Relaxed crystal structures

K4O(O2) (C2/m), relaxed in r2SCAN:
{"group": "C2/m", "cell": {"a": 6.602, "b": 6.557, "c": 6.612, "beta": 100.45}, "sites": [["K", "8j", 0.2075, 0.2449, 0.2578], ["O", "2d", 0.5, 0, 0.5], ["O", "4i", 0.0826, 0, 0.9358]]}

K2O (P21/c), relaxed in r2SCAN:
{"group": "P2_1/c", "cell": {"a": 6.456, "b": 6.555, "c": 6.326, "beta": 96.44}, "sites": [["O", "4e", 0.2741, 0.0308, 0.2107], ["K", "4e", 0.1053, 0.3919, 0.2987], ["K", "4e", 0.4581, 0.7621, 0.4931]]}

K6O2(O2) (C2/m), relaxed in r2SCAN:
{"group": "C2/m", "cell": {"a": 8.25, "b": 4.249, "c": 11.838, "beta": 85.09}, "sites": [["K", "4i", 1.0153, 0, 0.2694], ["K", "4i", 0.356, 0, 0.093], ["K", "4i", 0.6694, 0, 0.4225], ["O", "4i", 0.3414, 0, 0.3439], ["O", "4i", 0.057, 0, 0.0458]]}
